Relaxed point defects in CdZn2Se3 (Cc)

Each is one defect in a periodic cell, named by the atoms that it adds and removes. Nearby atoms may have rearranged, and its site needn't be the most stable one. Unless it was free, the lattice is the bulk crystal's, which may come from another functional.

One Se vacancy (Cd8Se23Zn16, charge +2), relaxed in r2SCAN+rVV10:
47
Lattice="-5.8618 6.1588 6.6665 -5.8618 -6.1588 6.6665 8.3075 6.1588 6.6794" pbc="T T T"
Se 0.083 1.131 2.626
Cd -1.193 -1.082 3.262
Se -4.847 1.043 5.754
Se -4.597 -2.933 5.856
Se -1.037 -1.192 5.89
Se -4.66 4.945 5.896
Se 2.409 5.029 5.943
Zn 4.752 5.153 6.671
Cd -2.575 0.611 6.851
Zn 1.808 2.981 6.947
Zn -2.634 5.604 6.892
Se -2.196 -3.209 9.122
Se -5.925 -0.962 9.124
Se -5.791 2.919 9.143
Se 4.645 5.133 9.121
Se -2.416 5.17 9.205
Se -2.233 1.203 9.311
Se 1.319 2.941 9.254
Se 1.31 7.349 9.305
Zn -7.036 -3.037 9.366
Cd -3.426 -1.078 9.992
Zn -7.077 1.026 9.986
Zn 0.09 0.974 10.034
Zn -3.534 3.145 10.011
Cd 0.109 5.153 9.99
Zn 3.631 7.145 9.988
Zn -3.449 7.253 10.033
Zn 3.631 3.141 10.102
Se -7.097 0.988 12.442
Se -3.418 3.221 12.45
Se -0.043 1.001 12.47
Se -3.576 7.136 12.47
Se 0.13 9.395 12.48
Se 0.12 4.965 12.607
Cd 2.448 1.033 13.302
Zn -8.15 3.022 13.332
Zn -1.145 3.008 13.297
Zn 2.424 5.156 13.325
Cd -1.041 7.195 13.297
Cd -4.631 1.097 13.379
Zn -4.617 5.115 13.398
Zn 2.386 9.18 13.398
Se -1.066 2.943 15.764
Se -4.725 5.144 15.815
Se -1.048 7.351 15.927
Cd -2.225 5.141 16.613
Zn -5.785 3.143 16.705

One interstitial Se atom (Cd8Se25Zn16, charge -2), loosely relaxed in r2SCAN+rVV10:
49
Lattice="-5.8618 6.1588 6.6665 -5.8618 -6.1588 6.6665 8.3075 6.1588 6.6794" pbc="T T T"
Se 0.044 1.343 2.47
Cd -0.932 -0.899 3.339
Se -1.319 3.372 5.286
Se -4.799 1.089 5.728
Se -4.741 5.109 5.913
Se -4.357 -2.864 5.97
Se -1.085 -1.043 5.961
Se 2.389 4.81 6.214
Zn -2.373 5.089 6.589
Cd -2.304 1.236 6.687
Zn 4.75 5.158 6.678
Zn 1.632 2.793 7.389
Se -0.594 2.602 8.189
Se -6.042 -1.023 8.935
Se -5.822 3.001 9.093
Se -2.539 5.181 9.117
Se 4.893 5.337 9.13
Se -2.168 -3.254 9.253
Se 1.2 7.172 9.293
Se -2.828 0.716 9.487
Zn -7.37 -2.92 9.643
Se 2.036 2.816 9.787
Cd 0.138 4.738 9.808
Zn -0.363 0.938 9.889
Zn -3.5 3.029 9.901
Zn -6.873 0.985 10.011
Zn -3.544 7.184 10.007
Zn 3.532 7.2 9.964
Zn 0.138 9.24 10.039
Zn 4.246 3.29 10.213
Cd -3.86 -1.512 10.299
Se -0.138 1.01 12.36
Se -3.5 3.223 12.385
Se -7.082 1.021 12.474
Se 0.153 4.948 12.485
Se -3.539 7.16 12.513
Se 0.134 9.382 12.485
Cd 2.386 1.225 13.156
Zn -1.205 3.045 13.175
Zn 2.501 5.182 13.2
Cd -4.584 1.006 13.323
Cd -1.016 7.142 13.284
Zn 2.422 9.242 13.321
Zn -4.64 5.159 13.376
Zn -7.977 3.077 13.492
Se -1.33 3.024 15.597
Se -4.815 5.168 15.819
Se -0.828 7.315 15.916
Cd -2.308 5.274 16.644

One interstitial Se atom (Cd8Se25Zn16, charge -1, atomic moments summing to 0.7 μB), loosely relaxed in r2SCAN+rVV10:
49
Lattice="-5.8618 6.1588 6.6665 -5.8618 -6.1588 6.6665 8.3075 6.1588 6.6794" pbc="T T T"
Se 0.057 1.274 2.573
Cd -1.017 -0.97 3.339
Se -1.832 3.27 5.394
Se -4.903 1.008 5.765
Se -4.865 5.143 5.946
Se -4.413 -2.897 5.976
Se -1.082 -1.094 5.968
Se 2.482 4.92 6.085
Zn -2.539 5.203 6.674
Zn 4.821 5.191 6.668
Cd -2.444 1.025 6.77
Zn 1.829 2.887 7.19
Se -0.441 2.874 7.749
Se -5.983 -1.046 9.049
Se -5.821 2.95 9.119
Se 4.812 5.235 9.144
Se -2.154 -3.26 9.225
Se -2.553 5.196 9.153
Se 1.232 7.219 9.312
Se -2.546 0.938 9.44
Zn -7.237 -2.99 9.737
Se 1.89 2.807 9.667
Zn -0.062 1.151 9.753
Cd 0.092 4.839 9.753
Zn -6.92 0.964 10.033
Zn -3.535 3.104 9.963
Zn 3.567 7.167 10.001
Cd -3.626 -1.313 10.147
Zn -3.515 7.213 10.056
Zn 4.162 3.173 10.243
Se -0.118 1.036 12.335
Se -3.52 3.206 12.423
Se -7.105 0.968 12.488
Se 0.13 4.893 12.471
Se -3.463 7.119 12.51
Se 0.135 9.377 12.492
Zn -1.228 3.009 13.21
Cd 2.313 1.242 13.269
Zn 2.417 5.119 13.272
Cd -0.942 7.115 13.285
Zn 2.416 9.215 13.343
Cd -4.616 1.004 13.361
Zn -4.629 5.158 13.381
Zn -7.999 3.03 13.464
Se -1.227 2.959 15.636
Se -4.779 5.185 15.805
Se -0.876 7.259 15.93
Zn -5.726 3.12 16.714
Cd -2.281 5.159 16.673

Cd in place of one Se atom (Cd9Se23Zn16, charge +4), relaxed in r2SCAN+rVV10:
48
Lattice="-5.8618 6.1588 6.6665 -5.8618 -6.1588 6.6665 8.3075 6.1588 6.6794" pbc="T T T"
Se 0.131 1.15 2.562
Cd -1.04 -1.087 3.298
Zn -1.366 2.544 3.674
Se -4.539 -3.04 5.788
Se -4.721 1.089 5.807
Se -1.077 -1.174 5.913
Se -1.038 3.27 5.874
Se 2.401 5.011 6.007
Se -4.654 4.986 6.054
Cd -2.214 1.029 6.678
Zn 1.267 2.991 6.699
Zn -2.364 5.131 6.734
Zn 4.712 5.133 6.709
Se -5.71 2.868 9.123
Se 4.759 5.159 9.146
Se -2.222 -3.27 9.157
Se 1.355 2.919 9.16
Se -2.432 5.164 9.172
Se -2.242 1.229 9.268
Se 1.333 7.356 9.285
Cd 0.092 5.123 9.703
Zn 0.064 1.047 10.017
Zn 3.566 3.274 10.043
Zn -3.447 3.156 10.083
Zn 3.566 7.04 10.072
Zn -3.456 7.178 10.083
Cd -2.95 -1.045 10.168
Zn -7.266 1.608 10.333
Se -0.051 0.949 12.447
Se -3.362 3.27 12.5
Se -3.614 7.135 12.49
Se 0.154 9.443 12.461
Se -7.11 0.989 12.58
Se 0.183 5.017 12.573
Zn 2.59 5.133 12.675
Zn -1.102 2.922 13.234
Cd -1.149 7.361 13.175
Cd 2.387 1.046 13.299
Cd -4.578 1.126 13.313
Zn -8.112 3.062 13.406
Zn -4.66 5.126 13.368
Zn 2.374 9.187 13.366
Cd 0.26 5.16 15.183
Se -1.01 2.943 15.822
Se -4.811 5.163 15.787
Se -1.071 7.267 15.942
Zn -5.795 3.128 16.684
Cd -2.492 5.046 16.865

Cd in place of one Se atom (Cd9Se23Zn16, charge -2), relaxed in r2SCAN+rVV10:
48
Lattice="-5.8618 6.1588 6.6665 -5.8618 -6.1588 6.6665 8.3075 6.1588 6.6794" pbc="T T T"
Cd -0.687 -0.649 2.927
Cd 0.237 2.084 3.435
Se -1.07 -1.161 5.721
Se -4.749 1.059 5.715
Se -1.044 3.162 5.776
Se -4.628 -3.073 5.908
Se 2.429 4.883 5.966
Se -4.714 5.195 6.052
Zn -5.687 -0.997 6.619
Cd -2.253 0.998 6.634
Zn -2.349 5.079 6.637
Zn -5.784 3.088 6.657
Zn 4.739 5.075 6.734
Zn 1.196 2.912 6.757
Cd -6.215 -5.072 7.403
Zn -7.259 -2.886 8.528
Se -5.969 -0.804 9.061
Se -5.791 2.977 9.104
Se -2.406 5.079 9.137
Se 1.31 2.87 9.217
Se 4.771 5.086 9.183
Se -2.349 0.987 9.263
Se 1.299 7.215 9.291
Zn -3.507 3.025 9.913
Zn 3.656 7.08 9.941
Cd -3.549 -1.336 9.987
Zn -0.034 0.969 10.004
Cd 0.057 5.019 10.024
Zn 0.141 9.24 10.023
Zn -6.996 1.135 10.059
Zn 3.621 3.168 10.136
Zn -3.424 7.086 10.159
Se -0.129 0.934 12.434
Se -3.5 3.182 12.385
Se -7.099 0.976 12.49
Se 0.196 9.346 12.486
Se 0.192 4.89 12.664
Se -3.403 7.068 12.681
Cd -4.608 0.977 13.323
Zn -1.258 2.929 13.259
Zn -8.138 3.071 13.287
Zn -4.707 5.11 13.348
Cd -0.903 7.154 13.441
Se -1.317 3.031 15.73
Se -7.947 2.836 15.762
Se -4.767 5.13 15.803
Se -1.012 7.354 16.039
Cd -2.322 5.22 16.795

Cd in place of one Se atom (Cd9Se23Zn16, charge -4), relaxed in r2SCAN+rVV10:
48
Lattice="-5.8618 6.1588 6.6665 -5.8618 -6.1588 6.6665 8.3075 6.1588 6.6794" pbc="T T T"
Zn -2.01 0.953 2.665
Cd -0.013 2.604 3.224
Cd -2.013 1.06 5.281
Se -4.757 1.019 5.723
Se 2.454 4.994 5.847
Se -4.636 -3.064 5.956
Se -1.024 -1.317 5.991
Se -0.931 3.382 5.998
Se -4.647 5.124 6.064
Zn 4.739 5.181 6.634
Zn -5.746 -1.006 6.701
Zn -5.743 3.033 6.712
Zn 1.282 3.047 6.838
Zn -2.308 5.145 6.825
Cd -6.098 -5.125 7.371
Se -2.274 1.196 8.862
Se -5.963 -0.927 9.118
Se -5.809 2.954 9.146
Se 4.583 5.142 9.078
Se 1.155 7.307 9.231
Se -2.25 -3.267 9.287
Se 1.389 2.905 9.274
Se -2.401 5.206 9.264
Cd -3.42 -0.926 9.831
Zn -0.124 1.032 9.901
Zn -3.454 3.039 9.864
Cd -5.848 5.565 9.946
Zn 3.453 7.176 9.941
Zn -6.976 1.053 10.044
Cd 0.073 5.036 10.005
Zn 3.683 3.143 10.2
Zn -3.793 7.183 10.173
Se -0.074 1.002 12.323
Se -3.421 3.209 12.361
Se -7.149 1.01 12.504
Se 0.212 9.398 12.512
Se 0.187 4.986 12.641
Se -3.478 7.157 12.691
Zn -1.158 2.989 13.231
Cd -4.633 1.048 13.257
Zn -4.64 5.102 13.423
Cd -0.968 7.22 13.402
Zn -8.177 3.022 13.493
Se -1.228 2.961 15.652
Se -4.716 5.158 15.874
Se -1.012 7.326 16.027
Zn -5.824 3.159 16.714
Cd -2.222 5.111 16.801

Cd in place of one Se atom (Cd9Se23Zn16, charge +3, atomic moments summing to 0.5 μB), relaxed in r2SCAN+rVV10:
48
Lattice="-5.8618 6.1588 6.6665 -5.8618 -6.1588 6.6665 8.3075 6.1588 6.6794" pbc="T T T"
Se 0.092 1.14 2.567
Cd -1.117 -1.08 3.312
Zn -1.33 2.707 3.58
Se -4.568 -3.025 5.78
Se -4.759 1.074 5.798
Se -1.089 -1.167 5.924
Se -1.051 3.262 5.857
Se -4.659 4.987 6.004
Se 2.398 5.013 5.994
Cd -2.254 1.04 6.655
Zn 1.253 2.999 6.703
Zn -2.368 5.13 6.723
Zn 4.718 5.139 6.717
Cd -7.461 -1.003 8.658
Se -2.233 -3.274 9.146
Se -5.735 2.91 9.117
Se 1.339 2.927 9.16
Se -2.425 5.164 9.165
Se 4.703 5.151 9.153
Se -2.263 1.227 9.259
Se 1.312 7.334 9.297
Cd 0.083 5.106 9.858
Zn 0.056 1.047 10.013
Zn 3.607 3.166 10.008
Zn 3.596 7.121 10.038
Cd -3.02 -1.051 10.138
Zn -3.473 3.165 10.073
Zn -3.489 7.17 10.064
Zn -7.207 1.469 10.258
Se -0.069 0.969 12.45
Se -3.39 3.259 12.496
Se -3.617 7.146 12.479
Se 0.128 9.428 12.464
Se -7.122 0.991 12.559
Se 0.126 5.012 12.633
Zn 2.532 5.128 12.798
Cd -1.142 7.315 13.223
Cd 2.387 1.038 13.297
Cd -4.602 1.114 13.335
Zn -1.12 2.951 13.278
Zn -8.142 3.059 13.383
Zn -4.662 5.135 13.37
Zn 2.37 9.196 13.352
Se -1.029 2.979 15.792
Se -4.805 5.162 15.797
Se -1.056 7.232 15.913
Zn -5.793 3.123 16.683
Cd -2.415 5.066 16.776

Cd in place of one Se atom (Cd9Se23Zn16, charge -1, atomic moments summing to 0.5 μB), relaxed in r2SCAN+rVV10:
48
Lattice="-5.8618 6.1588 6.6665 -5.8618 -6.1588 6.6665 8.3075 6.1588 6.6794" pbc="T T T"
Cd -0.696 -0.796 3.082
Cd 0.061 1.838 3.399
Se -4.727 1.095 5.704
Se -1.008 3.122 5.68
Se -4.625 -3.008 5.849
Se -1.092 -1.223 5.824
Se 2.442 4.909 5.962
Se -4.74 5.224 6.118
Zn -5.689 -0.944 6.595
Cd -2.237 0.997 6.63
Zn -5.811 3.086 6.639
Zn -2.339 5.049 6.588
Zn 1.212 2.936 6.731
Zn 4.751 5.089 6.731
Cd -6.141 -4.907 7.286
Zn -7.224 -2.795 8.574
Se -5.915 -0.783 9.046
Se -2.233 -3.387 9.146
Se -5.766 2.936 9.093
Se -2.361 5.03 9.095
Se 1.355 2.885 9.187
Se 4.825 5.154 9.176
Se -2.271 1.035 9.262
Se 1.291 7.245 9.293
Zn -3.485 3.025 9.937
Zn 3.662 7.138 9.936
Cd -3.478 -1.229 9.985
Zn 0.043 0.99 10.03
Cd 0.096 5.022 10.023
Zn 0.045 9.217 10.039
Zn -7.032 1.118 10.055
Zn 3.678 3.196 10.073
Zn -3.471 6.943 10.139
Se -3.482 3.18 12.396
Se -7.109 0.956 12.485
Se -0.095 0.958 12.471
Se 0.168 9.34 12.493
Se -3.459 7.062 12.628
Se 0.194 4.908 12.664
Cd -4.616 0.986 13.327
Zn -8.18 3.009 13.338
Zn -1.247 2.959 13.287
Zn -4.701 5.086 13.374
Cd -0.959 7.149 13.416
Se -1.278 3.088 15.755
Se -4.804 5.098 15.826
Se -1.034 7.328 16.021
Cd -2.378 5.23 16.845

Cd in place of one Se atom (Cd9Se23Zn16, charge -3, atomic moments summing to 0.5 μB), relaxed in r2SCAN+rVV10:
48
Lattice="-5.8618 6.1588 6.6665 -5.8618 -6.1588 6.6665 8.3075 6.1588 6.6794" pbc="T T T"
Zn -2.042 0.974 2.692
Cd 0.058 2.57 3.151
Cd -0.061 -0.538 3.514
Cd -2.11 0.975 5.415
Se -4.803 1.061 5.729
Se -0.921 3.304 5.828
Se 2.447 4.979 5.828
Se -4.616 -3.013 5.893
Se -1.009 -1.333 6.101
Se -4.675 5.196 6.121
Zn 4.72 5.16 6.639
Zn -5.751 -0.991 6.692
Zn -5.77 3.1 6.732
Zn -2.289 5.099 6.718
Zn 1.281 3.016 6.783
Cd -6.128 -4.931 7.297
Se -2.246 1.199 8.869
Se -5.948 -0.923 9.105
Se 4.566 5.164 9.073
Se 1.376 2.906 9.226
Se -5.806 3.058 9.178
Se -2.393 5.159 9.175
Se 1.112 7.291 9.221
Se -2.271 -3.283 9.267
Cd -3.403 -0.923 9.816
Zn -0.089 1.028 9.912
Zn -3.441 3.03 9.875
Zn 3.391 7.174 9.94
Zn -6.943 1.097 10.022
Cd 0.055 5.018 10.024
Zn 3.674 3.135 10.13
Zn -3.721 7.108 10.135
Se -0.079 0.991 12.349
Se -3.401 3.215 12.377
Se -7.12 0.987 12.476
Se 0.201 9.398 12.508
Se 0.187 4.958 12.65
Se -3.444 7.138 12.667
Cd -4.606 1.042 13.253
Zn -1.153 2.976 13.288
Cd -0.944 7.206 13.407
Zn -8.188 2.955 13.474
Zn -4.589 5.11 13.459
Se -1.225 2.951 15.725
Se -4.697 5.153 15.903
Se -0.99 7.314 16.028
Zn -5.837 3.153 16.709
Cd -2.225 5.132 16.859

Zn in place of one Se atom (Cd8Se23Zn17, charge +4), relaxed in r2SCAN+rVV10:
48
Lattice="-5.8618 6.1588 6.6665 -5.8618 -6.1588 6.6665 8.3075 6.1588 6.6794" pbc="T T T"
Se 0.128 1.165 2.58
Cd -1.03 -1.084 3.308
Zn -1.329 2.634 3.658
Se -4.512 -3.039 5.76
Se -4.695 1.082 5.796
Se -1.045 -1.172 5.926
Se -1.029 3.278 5.889
Se 2.413 5.008 6.019
Se -4.645 4.988 6.101
Cd -2.194 1.031 6.677
Zn 1.27 2.991 6.707
Zn -2.345 5.138 6.745
Zn 4.723 5.143 6.72
Se -5.706 2.868 9.136
Se -2.217 -3.268 9.158
Se 1.344 2.92 9.167
Se -2.427 5.163 9.182
Se 4.766 5.158 9.152
Se -2.237 1.223 9.268
Se 1.327 7.354 9.298
Cd 0.086 5.122 9.721
Zn 0.067 1.032 10.011
Zn 3.566 3.252 10.013
Zn -3.442 3.151 10.079
Zn 3.565 7.049 10.059
Zn -3.455 7.18 10.079
Cd -2.957 -1.049 10.178
Zn -7.199 1.516 10.32
Se -0.014 0.934 12.443
Se -3.343 3.256 12.499
Se -3.589 7.145 12.491
Se 0.194 9.477 12.459
Se -7.089 0.987 12.591
Se 0.2 5.026 12.621
Zn 2.61 5.128 12.731
Zn -1.082 2.891 13.204
Cd -1.127 7.423 13.154
Cd -4.565 1.121 13.329
Cd 2.417 1.07 13.322
Zn -8.092 3.063 13.401
Zn -4.618 5.125 13.364
Zn 2.405 9.163 13.385
Zn -0.289 5.147 14.943
Se -0.97 3 15.807
Se -4.787 5.159 15.782
Se -1.01 7.195 15.935
Zn -5.794 3.136 16.68
Cd -2.509 5.035 16.932

Zn in place of one Se atom (Cd8Se23Zn17, charge -2), relaxed in r2SCAN+rVV10:
48
Lattice="-5.8618 6.1588 6.6665 -5.8618 -6.1588 6.6665 8.3075 6.1588 6.6794" pbc="T T T"
Cd -0.71 -0.769 2.897
Zn 0.379 1.628 3.078
Se -1.102 -1.175 5.728
Se -1.082 3.201 5.65
Se -4.78 1.023 5.758
Se -4.72 -3.113 5.99
Se 2.408 4.927 5.963
Se -4.721 5.182 6.079
Cd -2.249 1.038 6.58
Zn -2.34 -3.082 6.688
Zn -5.778 -1.03 6.67
Zn 1.146 2.953 6.679
Zn -5.781 3.077 6.668
Zn -2.353 5.057 6.654
Zn 4.702 5.104 6.785
Cd -6.397 -5.098 7.387
Se -5.948 -0.789 9.106
Se -5.74 2.913 9.124
Se -2.324 5.06 9.15
Se -2.165 -3.326 9.161
Se -2.288 1.042 9.228
Se 1.331 2.894 9.175
Se 4.734 5.092 9.237
Se 1.305 7.29 9.307
Zn -7.1 -2.914 9.411
Cd -3.497 -1.227 9.98
Zn 0.018 1.006 9.999
Zn -3.454 3.053 9.96
Cd 0.131 5.051 10.032
Zn 3.652 7.124 9.988
Zn -7.005 1.126 10.116
Zn 0.072 9.278 10.05
Zn 3.599 3.152 10.199
Zn -3.423 6.964 10.265
Se -0.201 0.988 12.439
Se -3.463 3.204 12.434
Se -7.127 0.996 12.54
Se 0.178 9.395 12.522
Se 0.158 4.97 12.661
Se -3.43 7.097 12.738
Cd -4.627 1.018 13.341
Zn -1.198 3.032 13.333
Zn -4.731 5.111 13.351
Cd -0.928 7.216 13.491
Se -1.202 3.039 15.791
Se -4.766 5.133 15.818
Se -1.016 7.352 16.093
Cd -2.32 5.188 16.824

Zn in place of one Se atom (Cd8Se23Zn17, charge -4), relaxed in r2SCAN+rVV10:
48
Lattice="-5.8618 6.1588 6.6665 -5.8618 -6.1588 6.6665 8.3075 6.1588 6.6794" pbc="T T T"
Se -0.08 1.567 2.75
Cd -0.786 -1.007 3.047
Se -4.784 1.027 5.696
Se -4.609 -2.896 5.778
Se -1.164 -1.164 5.831
Se 2.197 1.041 5.835
Se 2.515 4.991 5.913
Se -1.115 3.266 6.039
Se -4.734 5.052 5.958
Cd -2.338 1.024 6.696
Zn -5.824 2.98 6.726
Zn 4.787 5.123 6.731
Zn -2.395 5.236 6.736
Cd -5.848 -4.976 6.813
Zn 1.219 3.111 6.77
Zn -5.229 -0.908 7.397
Se -5.896 2.633 9.146
Se -2.2 -3.179 9.204
Se 1.328 2.996 9.218
Se 4.787 5.149 9.166
Se -2.644 5.211 9.187
Se -2.238 1.161 9.348
Se 1.252 7.256 9.269
Cd -3.885 -1.033 9.735
Zn -6.351 0.182 9.727
Zn -3.638 3.08 9.923
Cd -0.117 5.095 9.932
Zn 3.619 7.144 9.942
Zn 0.072 1.057 10.034
Zn 3.694 3.109 10.022
Zn -3.632 7.324 10.014
Zn -6.182 -2.199 10.399
Se -7.214 1.014 12.419
Se -3.605 3.176 12.412
Se -0.038 1.02 12.492
Se 0.158 9.344 12.491
Se -0.017 4.957 12.552
Zn -1.325 3.017 13.226
Cd -4.765 0.936 13.292
Zn -4.765 5.151 13.324
Zn -8.2 3.001 13.383
Cd -1.159 7.186 13.371
Zn 0.9 4.562 15.033
Se -1.157 2.962 15.663
Se -4.77 5.162 15.799
Se -0.976 7.32 15.959
Cd -2.244 5.155 16.646
Zn -5.788 3.103 16.695

Zn in place of one Se atom (Cd8Se23Zn17, charge +3, atomic moments summing to 0.5 μB), relaxed in r2SCAN+rVV10:
48
Lattice="-5.8618 6.1588 6.6665 -5.8618 -6.1588 6.6665 8.3075 6.1588 6.6794" pbc="T T T"
Se 0.085 1.179 2.582
Cd -1.097 -1.066 3.314
Zn -1.287 2.854 3.52
Se -4.555 -3.036 5.776
Se -4.735 1.068 5.807
Se -1.041 3.281 5.84
Se -1.076 -1.169 5.928
Se -4.649 4.986 6.028
Se 2.411 5.008 5.985
Cd -2.222 1.054 6.639
Zn 1.252 3.004 6.704
Zn -2.352 5.135 6.734
Zn 4.727 5.142 6.71
Se -2.218 -3.28 9.133
Se -5.742 2.895 9.131
Se 4.718 5.15 9.147
Se -2.251 1.231 9.248
Se 1.346 2.932 9.168
Se -2.421 5.16 9.179
Se 1.319 7.323 9.306
Cd 0.083 5.102 9.891
Zn 0.06 1.051 10.016
Zn 3.618 3.168 10.009
Zn 3.603 7.11 10.049
Cd -2.987 -1.054 10.129
Zn -3.478 3.156 10.071
Zn -3.49 7.176 10.055
Zn -7.177 1.364 10.215
Se -7.104 0.98 12.54
Se -0.052 0.973 12.453
Se -3.383 3.25 12.497
Se -3.609 7.153 12.477
Se 0.155 9.435 12.466
Se 0.162 5.019 12.718
Zn 2.564 5.122 12.823
Cd -1.139 7.34 13.215
Cd 2.4 1.04 13.319
Cd -4.594 1.102 13.34
Zn -1.121 2.943 13.281
Zn -8.127 3.045 13.364
Zn -4.645 5.136 13.364
Zn 2.394 9.185 13.371
Zn 0.507 5.13 15.257
Se -1.034 2.998 15.793
Se -4.808 5.161 15.792
Se -1.047 7.193 15.904
Zn -5.785 3.117 16.684
Cd -2.441 5.061 16.81

Zn in place of one Se atom (Cd8Se23Zn17, charge -1, atomic moments summing to 0.6 μB), relaxed in r2SCAN+rVV10:
48
Lattice="-5.8618 6.1588 6.6665 -5.8618 -6.1588 6.6665 8.3075 6.1588 6.6794" pbc="T T T"
Cd -0.612 -0.861 3.131
Zn 0.256 1.548 3.075
Se -1.061 3.161 5.59
Se -4.762 1.071 5.75
Se -4.689 -2.997 5.898
Se -1.122 -1.22 5.852
Se 2.436 4.943 5.979
Se -4.751 5.217 6.141
Zn -5.798 -0.952 6.65
Cd -2.246 1.04 6.608
Zn -2.348 5.031 6.609
Zn 1.155 2.976 6.668
Zn -5.819 3.083 6.664
Zn 4.74 5.116 6.788
Cd -6.215 -4.874 7.228
Se -5.928 -0.767 9.092
Se -5.737 2.886 9.122
Se -2.31 4.987 9.108
Se -2.296 -3.421 9.191
Se 1.353 2.905 9.151
Se 4.851 5.17 9.23
Se -2.244 1.038 9.254
Se 1.307 7.295 9.302
Zn -7.087 -2.854 9.375
Cd -3.474 -1.209 9.997
Zn 0.062 1.018 10.038
Zn -3.452 3.012 9.989
Cd 0.146 5.056 10.024
Zn 3.668 7.162 9.984
Zn -7.066 1.124 10.103
Zn 3.654 3.211 10.096
Zn -0.004 9.221 10.066
Zn -3.472 6.81 10.207
Se -3.454 3.204 12.449
Se -7.137 0.97 12.527
Se -0.132 1.005 12.492
Se 0.15 9.373 12.524
Se 0.147 4.989 12.65
Se -3.511 7.079 12.66
Cd -4.634 1.019 13.336
Zn -1.189 3.046 13.343
Zn -8.225 3.011 13.385
Zn -4.731 5.085 13.408
Cd -1.012 7.205 13.452
Se -1.181 3.08 15.804
Se -4.81 5.094 15.864
Se -1.063 7.333 16.062
Cd -2.37 5.19 16.868

Zn in place of one Se atom (Cd8Se23Zn17, charge -3, atomic moments summing to 0.5 μB), loosely relaxed in r2SCAN+rVV10:
48
Lattice="-5.8618 6.1588 6.6665 -5.8618 -6.1588 6.6665 8.3075 6.1588 6.6794" pbc="T T T"
Se -0.069 1.388 2.743
Cd -0.93 -1.077 3.195
Se -4.748 1.1 5.685
Se 2.225 1.039 5.825
Se -4.631 -2.798 5.885
Se -1.15 -1.165 5.893
Se 2.523 5.006 5.943
Se -1.063 3.274 5.988
Se -4.708 5.093 5.964
Cd -2.296 1.068 6.674
Zn -5.822 3.047 6.709
Zn 4.798 5.123 6.736
Zn -2.353 5.232 6.706
Cd -5.848 -4.953 6.787
Zn 1.252 3.105 6.776
Zn -5.362 -0.719 7.337
Se -5.875 2.712 9.121
Se -2.244 -3.188 9.158
Se 1.323 2.96 9.232
Se 4.743 5.138 9.181
Se -2.569 5.183 9.16
Se -2.252 1.129 9.324
Se 1.218 7.272 9.283
Zn -6.238 0.163 9.537
Cd -3.866 -1.061 9.82
Zn -3.605 3.078 9.9
Zn 3.583 7.143 9.933
Cd -0.065 5.075 9.965
Zn -3.594 7.263 9.998
Zn 0.045 1.031 10.053
Zn 3.65 3.116 10.096
Zn -6.165 -2.34 10.3
Se -7.173 0.982 12.327
Se -3.596 3.176 12.387
Se -0.038 1.023 12.508
Se 0.159 9.348 12.496
Se -0.002 4.966 12.599
Zn -1.333 3.012 13.222
Cd -4.76 0.958 13.303
Zn -8.182 2.955 13.336
Zn -4.721 5.151 13.329
Cd -1.151 7.209 13.424
Zn 0.782 4.542 15.067
Se -1.21 2.964 15.663
Se -4.786 5.155 15.801
Se -0.967 7.34 16.018
Zn -5.839 3.12 16.702
Cd -2.272 5.175 16.653

One interstitial Zn atom (Cd16Se48Zn33, charge +2), relaxed in r2SCAN+rVV10:
97
Lattice="4.639 0 -13.3395 -14.1693 0 -0.0129 -7.0847 12.3176 -0.0064" pbc="T T T"
Zn -11.931 5.141 -11.633
Se -5.882 2.892 -10.9
Se 1.223 2.983 -10.881
Se -2.609 5.147 -10.908
Se -9.563 5.157 -10.891
Se -9.407 9.128 -10.898
Se -2.339 9.064 -10.898
Se -13.142 11.286 -10.921
Se -6.066 11.332 -10.902
Se -9.436 1.107 -10.754
Se -2.378 1.177 -10.753
Se -12.983 7.227 -10.772
Se -5.915 7.353 -10.752
Zn -7.123 0.984 -9.996
Zn -3.616 3.118 -9.967
Cd -6.938 5.085 -9.974
Zn -3.612 7.185 -9.98
Zn -7.131 9.321 -9.974
Zn -14.289 9.376 -9.975
Cd -3.593 11.214 -10.008
Cd -10.672 11.27 -10.018
Zn -0.132 0.922 -9.945
Zn -10.571 3.043 -9.913
Cd -0.255 5.06 -9.864
Zn -10.606 7.283 -9.926
Se -7.225 0.996 -7.563
Se -14.111 9.358 -7.558
Se -0.139 1.023 -7.533
Se -10.578 3.212 -7.509
Se -3.5 3.229 -7.528
Se -10.773 7.169 -7.532
Se -3.708 7.164 -7.547
Se -7.031 9.4 -7.538
Se -7.091 5.003 -7.384
Se -17.684 11.137 -7.409
Se -10.609 11.169 -7.406
Se -14.165 5.011 -7.321
Cd -11.815 1.03 -6.684
Cd -4.746 1.069 -6.68
Zn -11.824 5.139 -6.663
Zn -4.77 5.142 -6.673
Cd -15.411 7.251 -6.665
Cd -8.278 7.253 -6.682
Zn -11.822 9.202 -6.654
Zn -15.365 11.29 -6.693
Zn -8.297 11.304 -6.676
Zn -8.28 2.999 -6.648
Zn -1.223 3.012 -6.625
Zn -4.752 9.183 -6.637
Se -8.207 2.931 -4.206
Se -1.119 2.934 -4.172
Se -11.93 5.15 -4.222
Se -4.885 5.148 -4.22
Se -11.744 9.103 -4.214
Se -4.667 9.088 -4.194
Se -15.478 11.317 -4.249
Se -8.393 11.325 -4.233
Se -11.778 1.14 -4.07
Se -4.694 1.145 -4.06
Se -8.246 7.327 -4.065
Se -15.31 7.342 -4.044
Cd -2.381 5.116 -3.518
Zn -9.461 1.015 -3.353
Zn -12.978 3.125 -3.358
Cd -9.442 5.093 -3.362
Zn -12.978 7.182 -3.36
Zn -5.938 7.18 -3.353
Zn -16.554 9.328 -3.359
Cd -13.008 11.242 -3.359
Cd -5.92 11.242 -3.354
Zn -2.386 1.011 -3.344
Zn -5.921 3.109 -3.347
Zn -9.452 9.321 -3.349
Se -9.559 1.002 -0.902
Se -2.453 0.986 -0.893
Se -12.885 3.19 -0.899
Se -5.849 3.223 -0.886
Se -13.072 7.191 -0.906
Se -6.061 7.167 -0.903
Se -16.415 9.423 -0.903
Se -9.371 9.399 -0.889
Se -16.473 5.026 -0.749
Se -9.394 5.004 -0.74
Se -20.018 11.154 -0.747
Se -12.932 11.168 -0.74
Zn -3.587 2.942 -0.085
Zn -14.041 5.137 -0.094
Cd -17.776 7.371 -0.141
Cd -14.146 1.055 -0.035
Cd -7.085 1.054 -0.039
Zn -10.593 3.019 -0.023
Zn -7.086 5.142 -0.013
Cd -10.584 7.234 -0.038
Zn -14.137 9.195 -0.014
Zn -7.096 9.203 -0.019
Zn -17.709 11.306 -0.031
Zn -10.627 11.3 -0.016
